Relaxed structures from a DFT study of an O vacancy holding one H in amorphous In-Ga oxide (In:Ga = 1:5)

They can include metastable forms and reference structures, such as a clean host or a free molecule. Learned potentials proposed many of the starting structures, and made any amorphous part.

A periodic cell (Ga60HIn12O107, charge -1), relaxed in HSE06:
180
Lattice="12.9607 0 0 0 12.9607 0 0 0 12.9607" pbc="T T T"
O 4.914 11.836 0.134
O 12.83 2.251 0.214
O 3.296 5.038 0.28
Ga 5.475 1.066 0.354
Ga 11.933 3.876 0.473
O 10.621 9.848 0.542
Ga 4.511 6.396 0.718
O 3.603 7.983 0.898
O 7.901 10.899 0.949
Ga 3.115 12.318 0.91
O 5.175 2.977 0.959
O 10.843 6.843 1.019
Ga 8.616 12.71 1.014
O 0.552 4.915 1.078
O 7.895 7.308 1.122
Ga 9.282 3.004 1.228
Ga 11.579 11.774 1.178
O 1.086 8.036 1.333
O 5.725 9.424 1.348
O 7.782 4.059 1.353
In 12.11 8.584 1.438
Ga 6.17 11.275 1.531
O 2.181 2.63 1.645
O 2.64 10.607 1.632
O 4.247 0.653 1.71
O 6.835 0.131 1.809
Ga 0.529 1.483 1.793
O 10.636 4.142 1.928
O 5.801 5.79 1.942
O 1.631 12.924 1.943
O 8.954 1.407 1.974
O 12.675 10.556 2.023
O 12.001 0.375 2.221
Ga 4.112 9.58 2.178
O 9.959 11.8 2.23
Ga 6.048 3.975 2.313
In 9.296 9.789 2.267
Ga 1.384 4.11 2.533
Ga 10.285 5.904 2.485
Ga 3.676 2.192 2.558
H 3.051 6.205 2.561
Ga 2.121 7.462 2.734
Ga 1.202 11.303 2.716
Ga 7.249 7.168 2.868
O 0.062 2.868 3.032
O 4.974 11.203 2.981
O 10.935 8.512 3.19
Ga 7.501 1.096 3.313
O 4.392 3.721 3.442
O 7.792 8.979 3.364
O 3.366 8.639 3.526
O 8.762 6.146 3.576
O 6.794 2.819 3.674
In 10.757 0.12 3.828
O 11.58 5.766 3.785
Ga 2.983 4.856 4.141
O 0.857 7.363 4.078
O 3.506 1.197 4.167
Ga 4.61 12.563 4.175
O 6.002 7.223 4.276
O 8.877 0.713 4.444
In 11.736 3.682 4.35
Ga 11.845 7.496 4.509
O 0.873 11.367 4.517
O 6.274 0.273 4.695
O 9.828 3.856 5.081
Ga 4.247 8.121 5.081
Ga 7.181 9.393 5.059
O 10.909 11.424 5.168
O 11.374 1.577 5.266
Ga 9.468 5.628 5.306
O 3.396 6.342 5.265
Ga 6.113 3.114 5.381
Ga 12.471 10.527 5.531
O 3.752 11.778 5.549
O 5.427 9.492 5.585
O 7.974 10.941 5.616
Ga 3.222 2.135 5.733
O 2.642 3.885 5.794
O 5.61 4.831 5.789
Ga 1.42 7.775 5.817
O 12.607 8.718 5.788
Ga 6.653 6.51 5.853
O 10.684 6.86 5.96
In 9.265 1.953 6.056
O 7.857 8 6.065
O 12.788 3.723 6.206
Ga 7.067 12.463 6.202
O 2.868 8.759 6.257
In 1.897 12.163 6.279
O 4.902 2.209 6.492
O 7.462 2.804 6.65
O 8.085 5.554 6.564
Ga 9.637 11.454 6.57
O 2.087 1.2 6.765
Ga 4.22 5.577 6.832
O 0.65 6.384 6.787
Ga 12.065 2.192 6.9
O 8.642 0.052 6.997
Ga 1.294 4.638 7.017
O 5.391 7.032 7.136
In 4.368 10.488 7.131
O 0.306 11.066 7.099
O 9.848 9.688 7.301
Ga 8.733 8.299 7.609
O 5.881 12.071 7.588
O 10.428 2.436 7.703
In 11.779 7.051 7.733
Ga 7.542 4.272 7.774
O 12.891 1.024 8.005
O 2.929 5.253 8.061
O 2.693 11.315 8.078
O 10.88 11.782 8.051
Ga 5.08 2.615 8.312
Ga 1.63 1.756 8.534
O 5.847 4.284 8.542
O 1.009 3.608 8.619
Ga 1.21 10.346 8.576
O 9.746 7.159 8.655
O 7.437 9.018 8.744
Ga 5.898 7.858 8.774
O 12.204 8.875 8.785
O 4.732 9.346 8.815
Ga 10.873 10.107 8.789
O 3.378 2.524 8.941
Ga 12.112 12.705 9.014
O 8.892 4.335 9.052
O 1.792 8.733 9.281
Ga 6.109 12.681 9.307
O 6.13 1.578 9.411
Ga 10.013 2.841 9.43
O 12.5 6.107 9.465
Ga 2.755 4.2 9.604
O 7.029 6.453 9.563
Ga 8.802 6.061 9.784
O 4.553 6.989 9.844
O 0.201 11.367 9.849
Ga 3.497 8.503 9.912
O 7.696 11.941 10.015
O 1.617 0.853 10.093
O 10.899 0.396 10.214
O 11.611 3.019 10.249
Ga 12.762 4.42 10.195
O 8.717 1.808 10.251
Ga 7.811 10.024 10.272
O 9.883 10.399 10.327
O 4.573 12.299 10.322
Ga 5.63 5.458 10.395
In 0.221 7.94 10.478
Ga 9.12 12.955 10.664
O 4.196 4.33 10.81
Ga 3.151 0.492 10.912
Ga 7.074 2.388 10.906
O 1.502 4.352 11.018
O 6.793 4.157 11.337
O 6.196 9.904 11.252
O 11.352 7.974 11.525
O 3.446 9.463 11.518
Ga 4.666 10.858 11.514
O 9.183 5.876 11.576
O 8.432 8.744 11.563
Ga 0.723 11.405 11.67
O 1.678 7.085 11.762
Ga 10.138 9.324 11.815
In 11.423 1.288 12.002
O 12.092 5.094 11.977
O 0.706 9.606 12.037
O 3.992 1.677 12.057
O 2.395 12.176 12.122
O 6.889 1.161 12.219
Ga 10.823 6.366 12.208
O 5.809 6.586 12.278
Ga 4.045 3.489 12.472
Ga 1.537 5.424 12.549
O 9.602 12.903 12.451
O 12.352 12.317 12.555
O 10.304 2.936 12.691
In 6.753 8.55 12.767
Ga 2.156 8.632 12.781
In 7.542 5.502 12.887

A periodic cell (Ga60HIn12O107, charge +1), relaxed in r2SCAN:
180
Lattice="12.9607 0 0 0 12.9607 0 0 0 12.9607" pbc="T T T"
O 4.931 11.861 0.141
O 12.943 2.329 0.202
O 3.269 4.952 0.304
Ga 5.492 0.982 0.376
Ga 12.027 3.922 0.529
O 10.557 9.912 0.457
Ga 4.564 6.239 0.707
O 7.83 10.826 0.828
Ga 3.12 12.325 0.897
O 5.208 2.901 1.026
O 10.856 6.818 0.999
Ga 8.591 12.756 0.958
O 0.621 5.009 1.122
O 7.863 7.352 1.139
O 3.381 7.585 1.078
Ga 11.531 11.888 1.091
Ga 9.388 3.029 1.315
In 12.016 8.682 1.346
O 5.494 9.421 1.294
O 7.916 4.122 1.374
O 1.011 8.19 1.397
Ga 6.159 11.238 1.521
O 2.369 2.672 1.562
O 1.619 0.017 1.847
O 6.879 0.073 1.824
O 4.307 0.56 1.81
Ga 0.585 1.569 1.796
O 2.688 10.655 1.786
O 8.961 1.427 1.975
O 5.8 5.683 1.966
O 12.599 10.653 1.988
O 10.797 4.113 2.117
O 11.989 0.499 2.171
In 9.197 9.859 2.201
O 9.912 11.858 2.159
Ga 6.204 3.903 2.29
Ga 1.688 4.214 2.407
Ga 10.38 5.917 2.508
Ga 4.159 9.741 2.499
Ga 3.772 2.142 2.594
Ga 2.225 7.53 2.57
Ga 1.142 11.393 2.672
Ga 7.276 7.205 2.9
O 0.366 2.993 3.085
O 10.741 8.638 3.101
O 5.158 11.189 3.135
Ga 7.544 1.077 3.314
O 7.685 9.055 3.34
O 8.852 6.203 3.59
O 3.421 8.509 3.585
O 6.962 2.835 3.657
O 4.547 3.547 3.652
In 10.774 0.114 3.791
O 11.758 6.037 3.779
H 0.352 6.492 3.797
O 1.234 6.92 4.01
O 3.397 1.132 4.169
Ga 3.225 4.871 4.214
Ga 4.617 12.609 4.223
In 11.813 3.665 4.285
O 6.006 7.188 4.251
O 8.889 0.643 4.458
O 0.835 11.491 4.469
Ga 11.319 7.711 4.57
O 6.255 0.392 4.736
O 9.89 3.873 5.033
Ga 7.116 9.42 5.067
O 10.881 11.389 5.113
O 11.407 1.602 5.207
Ga 6.027 3.067 5.282
Ga 9.379 5.57 5.337
Ga 4.196 8.056 5.262
O 3.502 6.279 5.421
O 12.665 8.699 5.369
Ga 12.481 10.548 5.431
O 3.762 11.733 5.548
O 2.49 3.847 5.648
O 7.912 10.964 5.636
Ga 3.14 2.127 5.704
O 5.372 9.444 5.667
O 5.654 4.813 5.779
Ga 6.645 6.508 5.835
Ga 1.346 7.703 5.802
In 9.26 1.96 6.023
O 10.501 6.908 6.023
O 7.85 8 6.011
O 12.732 3.759 6.221
Ga 7.072 12.528 6.226
O 2.726 8.747 6.259
In 1.894 12.152 6.261
O 4.814 2.23 6.48
Ga 9.619 11.441 6.543
O 7.412 2.757 6.585
O 8.06 5.552 6.618
O 2.061 1.188 6.79
O 0.574 6.353 6.777
Ga 12.064 2.182 6.88
O 8.666 0.06 7.021
Ga 1.291 4.601 7.005
Ga 4.392 5.468 7.037
O 0.34 10.923 7.022
O 5.421 7.037 7.171
O 9.86 9.635 7.216
In 4.41 10.554 7.215
Ga 8.718 8.268 7.574
O 5.88 12.134 7.618
O 10.422 2.45 7.678
Ga 7.451 4.205 7.731
In 11.702 6.906 7.787
O 12.86 0.978 7.982
O 10.903 11.732 7.988
O 2.924 5.112 8.052
O 2.685 11.354 8.103
Ga 5.028 2.554 8.307
O 5.702 4.302 8.433
Ga 1.234 10.309 8.541
Ga 1.584 1.692 8.565
O 0.979 3.551 8.623
O 9.7 7.12 8.668
O 12.193 8.784 8.7
O 7.419 9.01 8.705
Ga 10.883 10.05 8.719
Ga 5.889 7.848 8.818
O 4.698 9.327 8.876
O 3.36 2.387 9.044
O 8.792 4.275 9.036
Ga 12.086 12.661 9.004
O 1.801 8.732 9.32
O 6.149 1.612 9.431
Ga 9.976 2.817 9.403
Ga 6.128 12.707 9.356
O 12.486 6.049 9.502
Ga 2.782 4.112 9.64
O 6.973 6.434 9.626
Ga 8.742 6.004 9.775
O 4.491 6.925 9.84
O 0.171 11.297 9.806
Ga 3.482 8.457 9.986
O 7.706 11.938 10.036
O 10.902 0.392 10.194
O 1.531 0.803 10.153
Ga 12.788 4.352 10.18
Ga 7.792 10.01 10.242
O 8.732 1.801 10.31
O 11.569 3.003 10.272
O 9.874 10.36 10.251
O 4.568 12.282 10.32
Ga 5.582 5.479 10.529
In 0.204 7.943 10.456
Ga 9.146 12.938 10.676
Ga 3.133 0.466 10.885
O 4.214 4.238 10.871
Ga 7.089 2.395 10.953
O 1.518 4.285 11.025
O 6.167 9.905 11.233
O 6.819 4.169 11.369
O 9.227 5.833 11.549
O 11.364 7.972 11.54
O 8.403 8.699 11.518
Ga 4.625 10.845 11.539
Ga 0.719 11.409 11.625
O 3.495 9.341 11.661
O 1.666 7.086 11.757
Ga 10.106 9.304 11.751
In 11.501 1.382 11.943
O 12.194 5.102 11.998
O 0.679 9.611 12.043
O 3.966 1.572 12.129
O 2.45 12.065 12.09
O 6.918 1.129 12.249
Ga 10.865 6.331 12.173
O 5.798 6.579 12.288
Ga 1.529 5.416 12.503
O 12.399 12.397 12.503
O 9.663 12.907 12.461
Ga 3.967 3.37 12.557
O 10.406 3.02 12.781
Ga 2.108 8.609 12.801
In 6.753 8.632 12.803
In 7.602 5.537 12.884

A periodic cell (Ga60HIn12O107, charge +1), relaxed in HSE06:
180
Lattice="12.9607 0 0 0 12.9607 0 0 0 12.9607" pbc="T T T"
O 4.922 11.861 0.143
O 12.907 2.305 0.214
O 3.255 4.925 0.269
Ga 5.484 1.002 0.367
Ga 12.014 3.911 0.512
O 10.563 9.888 0.478
Ga 4.538 6.208 0.706
O 7.858 10.884 0.877
Ga 3.114 12.329 0.904
O 5.201 2.9 0.988
O 10.87 6.837 0.999
Ga 8.605 12.764 0.976
O 0.614 4.992 1.092
O 7.825 7.32 1.138
O 3.368 7.566 1.057
Ga 11.577 11.909 1.139
Ga 9.379 3.034 1.311
O 5.517 9.447 1.292
O 7.895 4.104 1.367
O 1.014 8.208 1.392
In 12.023 8.689 1.373
Ga 6.167 11.271 1.511
O 2.331 2.657 1.602
O 6.872 0.113 1.816
O 4.295 0.573 1.785
Ga 0.586 1.578 1.809
O 2.706 10.674 1.819
O 1.614 0.017 1.855
O 5.753 5.641 1.948
O 8.97 1.433 1.982
O 12.627 10.653 2.002
O 10.789 4.125 2.088
O 12.015 0.493 2.227
In 9.223 9.893 2.211
O 9.949 11.873 2.168
Ga 6.172 3.885 2.278
Ga 1.662 4.22 2.401
Ga 10.419 5.917 2.5
Ga 4.186 9.764 2.5
Ga 3.743 2.123 2.602
Ga 2.235 7.556 2.56
Ga 1.161 11.4 2.696
Ga 7.35 7.229 2.919
O 0.333 3.015 3.081
O 10.755 8.654 3.111
O 5.176 11.211 3.13
Ga 7.549 1.085 3.314
O 7.739 9.067 3.356
O 6.935 2.826 3.65
O 4.524 3.53 3.628
O 8.902 6.215 3.586
O 3.458 8.507 3.559
In 10.778 0.119 3.82
O 11.782 6.047 3.776
H 0.37 6.509 3.79
O 1.24 6.952 3.999
O 3.416 1.112 4.18
Ga 3.23 4.862 4.203
O 6.066 7.179 4.231
Ga 4.643 12.605 4.248
In 11.818 3.663 4.305
O 8.899 0.662 4.454
O 0.856 11.484 4.49
Ga 11.323 7.711 4.571
O 6.279 0.375 4.75
O 9.905 3.876 5.025
Ga 7.129 9.407 5.077
O 10.897 11.397 5.133
O 11.403 1.604 5.223
Ga 6.038 3.066 5.285
Ga 9.394 5.571 5.332
Ga 4.177 8.062 5.255
O 3.534 6.274 5.392
O 12.656 8.71 5.375
Ga 12.496 10.558 5.452
O 2.496 3.843 5.642
O 3.784 11.718 5.559
Ga 3.144 2.123 5.705
O 5.377 9.423 5.664
O 7.92 10.951 5.655
O 5.653 4.806 5.763
Ga 6.646 6.503 5.829
Ga 1.318 7.708 5.799
In 9.267 1.961 6.024
O 10.521 6.896 6.021
O 7.848 7.997 6.037
O 12.74 3.749 6.218
O 2.711 8.733 6.234
Ga 7.092 12.518 6.237
In 1.923 12.139 6.266
O 4.822 2.223 6.466
O 7.426 2.758 6.575
O 8.059 5.536 6.586
Ga 9.632 11.433 6.556
O 2.059 1.173 6.778
O 0.561 6.353 6.77
Ga 12.061 2.187 6.891
O 8.689 0.055 7.008
Ga 1.291 4.605 6.995
Ga 4.392 5.464 7.015
O 0.365 10.928 7.032
O 5.429 7.02 7.17
O 9.847 9.637 7.243
In 4.441 10.557 7.218
Ga 8.705 8.275 7.601
O 5.902 12.122 7.629
O 10.416 2.464 7.673
Ga 7.457 4.207 7.717
In 11.69 6.907 7.793
O 12.855 0.99 7.995
O 2.921 5.13 8.031
O 10.921 11.715 8
O 2.711 11.341 8.094
Ga 5.032 2.557 8.291
O 5.711 4.292 8.405
Ga 1.592 1.697 8.551
O 0.98 3.555 8.607
Ga 1.25 10.335 8.56
O 9.683 7.1 8.661
O 12.174 8.771 8.708
O 7.414 8.998 8.742
Ga 10.875 10.043 8.739
Ga 5.883 7.838 8.815
O 4.697 9.316 8.857
O 3.356 2.421 8.994
O 8.785 4.28 9.031
Ga 12.082 12.669 9.012
O 1.79 8.747 9.329
O 6.131 1.604 9.421
Ga 9.969 2.826 9.397
Ga 6.122 12.701 9.37
O 12.482 6.048 9.489
Ga 2.769 4.123 9.61
O 6.963 6.428 9.628
Ga 8.73 5.998 9.785
O 4.489 6.941 9.848
O 0.181 11.317 9.816
Ga 3.477 8.469 9.973
O 1.564 0.801 10.127
O 7.699 11.934 10.052
O 10.889 0.387 10.204
Ga 12.773 4.354 10.171
O 8.715 1.81 10.287
O 11.556 3.008 10.265
Ga 7.788 10.007 10.271
O 9.863 10.333 10.264
O 4.565 12.264 10.331
In 0.19 7.938 10.447
Ga 5.574 5.49 10.531
Ga 9.122 -0.001 10.684
O 4.206 4.248 10.836
Ga 3.13 0.443 10.898
Ga 7.073 2.398 10.935
O 1.506 4.296 10.995
O 6.158 9.89 11.254
O 6.798 4.166 11.365
O 11.344 7.962 11.515
O 9.203 5.847 11.564
O 8.387 8.726 11.571
Ga 4.628 10.835 11.556
Ga 0.703 11.404 11.641
O 3.482 9.344 11.652
O 1.635 7.078 11.752
Ga 10.102 9.295 11.773
In 11.469 1.372 11.952
O 12.162 5.093 11.988
O 0.673 9.605 12.032
O 3.957 1.577 12.11
O 2.428 12.069 12.107
O 6.888 1.13 12.215
Ga 10.852 6.336 12.178
O 5.783 6.563 12.293
Ga 3.994 3.374 12.509
Ga 1.525 5.402 12.484
O 12.38 12.391 12.518
O 9.64 12.946 12.458
O 10.391 3.009 12.776
Ga 2.095 8.592 12.781
In 6.714 8.586 12.803
In 7.579 5.514 12.89

A periodic cell (Ga60HIn12O107, charge +1), relaxed in r2SCAN:
180
Lattice="12.9607 0 0 0 12.9607 0 0 0 12.9607" pbc="T T T"
O 0.009 2.287 0.11
O 4.936 11.873 0.126
O 3.3 5.092 0.291
Ga 5.45 0.951 0.372
O 10.535 9.932 0.447
Ga 12.062 3.884 0.488
Ga 4.566 6.307 0.807
O 7.757 10.768 0.794
Ga 11.362 11.793 0.947
Ga 3.097 12.323 0.851
Ga 8.52 12.787 0.95
O 10.818 6.824 0.999
O 2.423 2.724 1.218
O 5.165 2.924 1.162
O 0.628 4.929 1.152
O 7.868 7.434 1.158
O 3.392 7.667 1.214
Ga 9.456 3.015 1.255
O 8.037 4.21 1.326
O 5.464 9.432 1.311
In 11.966 8.663 1.422
O 0.982 8.203 1.524
Ga 6.118 11.235 1.549
Ga 0.412 1.349 1.65
O 2.639 10.595 1.643
O 6.819 0.038 1.846
O 4.217 0.583 1.792
O 1.575 12.906 1.8
O 8.757 1.512 1.878
O 11.776 0.429 1.978
O 10.845 4.083 2.048
O 5.855 5.713 2.025
O 12.493 10.659 1.973
Ga 6.381 3.956 2.136
In 9.119 9.848 2.223
O 9.767 11.848 2.167
Ga 3.732 2.302 2.446
Ga 1.519 3.986 2.492
Ga 10.287 5.855 2.46
Ga 4.105 9.76 2.464
Ga 1.101 11.298 2.579
Ga 2.215 7.563 2.693
Ga 7.207 7.201 2.906
O 0.422 2.532 3.04
O 10.654 8.659 3.121
O 5.056 11.243 3.125
O 3.332 4.181 3.164
Ga 7.465 1.117 3.3
O 7.584 9.071 3.352
O 8.737 6.135 3.533
O 6.586 2.838 3.625
O 3.349 8.699 3.684
In 10.781 0.066 3.756
H 0.688 4.725 3.773
O 11.495 6.004 3.827
O 3.677 1.481 4.133
O 1.852 6.54 4.126
Ga 4.624 12.733 4.178
O 8.905 0.757 4.345
In 12.061 3.752 4.277
O 5.915 7.234 4.256
O 0.879 11.446 4.39
Ga 11.288 7.679 4.551
O 6.299 0.399 4.738
Ga 3.351 5.213 4.685
O 10.037 3.847 4.979
O 12.77 8.606 5.135
Ga 7.075 9.419 5.095
O 10.926 11.326 5.058
O 11.449 1.519 5.202
Ga 9.451 5.54 5.233
Ga 12.543 10.456 5.326
Ga 6.044 3.058 5.42
Ga 4.019 8.333 5.398
O 5.275 4.762 5.555
O 7.922 10.95 5.64
O 3.798 11.93 5.576
Ga 3.139 2.228 5.744
Ga 1.399 7.574 5.739
O 2.516 3.956 5.815
Ga 6.598 6.529 5.78
O 5.36 9.506 5.822
In 9.352 1.989 5.942
O 3.566 6.574 5.935
O 7.842 7.984 5.981
O 10.454 6.933 6.06
In 1.867 12.151 6.218
Ga 7.136 12.544 6.212
O 12.772 3.698 6.309
O 2.476 8.948 6.278
O 7.959 5.396 6.357
O 4.821 2.176 6.55
Ga 9.679 11.411 6.499
O 7.462 2.733 6.572
O 2.039 1.218 6.742
O 0.57 6.326 6.805
O 8.761 0.068 6.919
Ga 12.071 2.114 6.866
O 0.315 10.893 6.951
Ga 1.282 4.599 7.136
O 9.895 9.602 7.179
Ga 4.477 5.526 7.334
In 4.463 10.738 7.316
O 5.715 6.892 7.36
Ga 8.741 8.245 7.526
O 10.426 2.431 7.673
Ga 7.527 4.2 7.706
O 5.967 12.221 7.652
In 11.698 6.863 7.804
O 12.879 0.93 7.983
O 10.908 11.702 7.972
O 2.65 11.389 8.081
O 2.944 5.108 8.227
O 5.742 4.273 8.321
Ga 5.036 2.535 8.365
Ga 1.244 10.231 8.431
Ga 1.584 1.666 8.565
O 9.672 7.079 8.649
O 1.014 3.521 8.715
O 12.219 8.75 8.68
O 7.476 9.014 8.704
Ga 10.909 10.018 8.69
Ga 5.963 7.87 8.925
O 4.709 9.316 8.857
O 8.813 4.29 9.018
Ga 12.103 12.606 8.988
O 3.38 2.321 9.11
O 1.829 8.725 9.328
Ga 9.995 2.803 9.397
Ga 6.188 12.759 9.409
O 6.201 1.66 9.492
O 12.527 6.038 9.521
Ga 2.812 4.062 9.757
Ga 8.732 6.007 9.806
O 6.972 6.461 9.833
O 0.193 11.238 9.752
O 4.502 6.934 9.882
Ga 3.504 8.477 10.011
O 7.744 11.954 10.058
O 10.9 0.37 10.157
O 1.524 0.785 10.16
Ga 12.825 4.343 10.22
Ga 7.838 10.018 10.231
O 9.901 10.338 10.224
O 11.592 3 10.253
O 4.595 12.294 10.289
O 8.758 1.825 10.373
In 0.246 7.952 10.473
Ga 5.533 5.536 10.736
Ga 9.168 12.95 10.704
Ga 3.158 0.501 10.857
Ga 7.114 2.443 11.037
O 4.245 4.184 10.963
O 1.54 4.265 11.124
O 6.179 9.919 11.19
O 6.864 4.216 11.447
O 9.297 5.821 11.546
O 11.396 7.983 11.538
O 8.424 8.7 11.517
Ga 4.628 10.857 11.523
Ga 0.748 11.398 11.569
O 3.514 9.347 11.688
Ga 10.131 9.301 11.735
In 11.556 1.355 11.868
O 1.647 7.125 11.855
O 12.22 5.101 12.006
O 2.478 12.066 12.036
O 4.017 1.578 12.111
O 0.704 9.621 12.07
Ga 10.918 6.345 12.178
O 6.938 1.156 12.323
O 5.79 6.639 12.38
O 12.404 12.357 12.447
O 9.676 12.815 12.492
Ga 1.542 5.447 12.58
O 10.445 2.963 12.72
Ga 3.707 3.333 12.726
In 6.796 8.757 12.834
In 7.67 5.675 12.858
Ga 2.109 8.658 12.897

A periodic cell (Ga60HIn12O107, charge +1), relaxed in HSE06:
180
Lattice="12.9607 0 0 0 12.9607 0 0 0 12.9607" pbc="T T T"
O 12.901 2.275 0.107
O 4.929 11.878 0.135
O 3.279 5.072 0.285
Ga 5.438 0.951 0.354
Ga 12.004 3.885 0.442
O 10.553 9.937 0.472
Ga 4.557 6.286 0.799
O 7.77 10.752 0.841
Ga 3.081 12.333 0.882
O 10.817 6.857 1
Ga 11.381 11.772 0.993
Ga 8.539 12.792 0.97
O 0.593 4.924 1.092
O 2.404 2.692 1.179
O 5.13 2.937 1.173
Ga 9.412 3.029 1.24
O 7.834 7.381 1.168
O 3.364 7.637 1.152
O 7.978 4.195 1.314
O 5.448 9.46 1.32
In 11.974 8.669 1.434
O 0.984 8.238 1.483
Ga 6.127 11.255 1.544
Ga 0.364 1.347 1.639
O 2.654 10.655 1.746
O 6.837 0.05 1.845
O 4.216 0.591 1.774
O 1.559 12.942 1.826
O 8.783 1.51 1.895
O 11.775 0.4 2.021
O 10.796 4.119 1.984
O 12.52 10.655 2.001
O 5.805 5.712 2.064
Ga 6.34 3.963 2.156
O 9.777 11.846 2.184
In 9.146 9.86 2.263
Ga 3.708 2.292 2.424
Ga 1.488 3.949 2.375
Ga 10.297 5.875 2.459
Ga 4.134 9.821 2.518
Ga 2.224 7.63 2.647
Ga 1.098 11.345 2.625
Ga 7.224 7.183 2.93
O 0.345 2.58 2.989
O 3.254 4.181 3.124
O 10.691 8.656 3.135
O 5.1 11.285 3.138
Ga 7.48 1.122 3.304
O 7.638 9.039 3.365
O 6.593 2.83 3.626
O 8.763 6.129 3.557
O 3.432 8.637 3.643
In 10.779 0.078 3.788
H 0.763 4.706 3.773
O 11.542 5.998 3.794
O 3.689 1.491 4.12
O 1.695 6.669 4.087
Ga 4.649 12.752 4.205
In 12.077 3.785 4.293
O 5.971 7.249 4.311
O 8.92 0.781 4.356
O 0.87 11.488 4.43
Ga 11.356 7.666 4.545
Ga 2.904 5.241 4.558
O 6.324 0.404 4.759
O 10.07 3.851 4.979
Ga 7.117 9.377 5.109
O 10.927 11.337 5.076
O 11.465 1.515 5.225
O 12.785 8.653 5.172
Ga 9.485 5.539 5.262
Ga 4.162 8.185 5.326
Ga 6.116 3.04 5.435
Ga 12.544 10.497 5.365
O 7.943 10.932 5.628
O 3.792 11.924 5.556
Ga 3.162 2.234 5.734
O 5.544 4.764 5.68
O 2.49 3.943 5.817
O 3.595 6.434 5.758
Ga 6.643 6.459 5.82
Ga 1.41 7.667 5.769
O 5.387 9.493 5.762
In 9.38 1.979 5.962
O 10.529 6.919 6.042
O 7.859 7.959 6.026
In 1.89 12.173 6.237
Ga 7.14 12.507 6.222
O 12.773 3.729 6.31
O 2.658 8.874 6.257
O 4.838 2.208 6.534
O 8.071 5.433 6.463
Ga 9.677 11.398 6.512
O 7.517 2.718 6.599
O 2.056 1.23 6.732
O 0.601 6.368 6.8
O 8.762 0.044 6.92
Ga 12.089 2.137 6.874
O 0.375 10.883 6.967
Ga 1.282 4.631 7.16
Ga 4.487 5.446 7.198
O 9.865 9.612 7.225
In 4.44 10.65 7.247
O 5.619 6.921 7.309
Ga 8.726 8.246 7.577
O 5.949 12.157 7.632
O 10.445 2.426 7.682
Ga 7.535 4.192 7.723
In 11.703 6.879 7.804
O 12.897 0.95 7.989
O 10.952 11.688 7.96
O 2.691 11.396 8.071
O 2.969 5.12 8.181
Ga 5.049 2.54 8.361
O 5.763 4.26 8.359
Ga 1.268 10.307 8.497
Ga 1.611 1.687 8.559
O 1.008 3.537 8.705
O 9.68 7.067 8.655
O 12.191 8.75 8.699
O 7.456 8.982 8.748
Ga 10.896 10.024 8.714
Ga 5.927 7.837 8.899
O 4.713 9.319 8.853
O 8.821 4.275 9.042
Ga 12.096 12.636 8.987
O 3.378 2.382 9.058
O 1.817 8.758 9.331
Ga 9.991 2.797 9.401
Ga 6.15 12.712 9.381
O 6.17 1.611 9.484
O 12.537 6.037 9.493
Ga 2.816 4.096 9.727
Ga 8.726 5.994 9.799
O 6.962 6.431 9.782
O 0.2 11.287 9.775
O 4.499 6.955 9.915
Ga 3.5 8.493 9.994
O 1.574 0.788 10.136
O 7.711 11.929 10.057
O 10.879 0.353 10.163
Ga 12.804 4.343 10.21
O 9.89 10.345 10.241
O 8.735 1.803 10.337
O 11.586 2.985 10.255
Ga 7.814 9.998 10.262
O 4.586 12.265 10.319
In 0.228 7.952 10.452
Ga 5.532 5.526 10.711
Ga 9.132 12.937 10.69
Ga 3.16 0.465 10.888
Ga 7.098 2.424 11.009
O 4.222 4.2 10.959
O 1.525 4.287 11.089
O 6.179 9.894 11.245
O 6.852 4.196 11.419
O 11.386 7.997 11.53
O 9.265 5.857 11.553
O 8.429 8.729 11.567
Ga 4.643 10.836 11.55
Ga 0.725 11.405 11.603
O 3.488 9.364 11.671
O 1.614 7.116 11.821
Ga 10.136 9.322 11.754
In 11.488 1.334 11.881
O 12.153 5.101 11.974
O 4.025 1.582 12.095
O 0.7 9.623 12.05
O 2.439 12.088 12.085
Ga 10.89 6.374 12.181
O 6.925 1.181 12.329
O 5.788 6.597 12.381
Ga 1.545 5.444 12.548
O 12.374 12.355 12.475
O 9.636 12.824 12.477
O 10.389 2.944 12.701
Ga 3.709 3.331 12.701
In 7.644 5.644 12.842
Ga 2.1 8.632 12.848
In 6.815 8.757 12.891
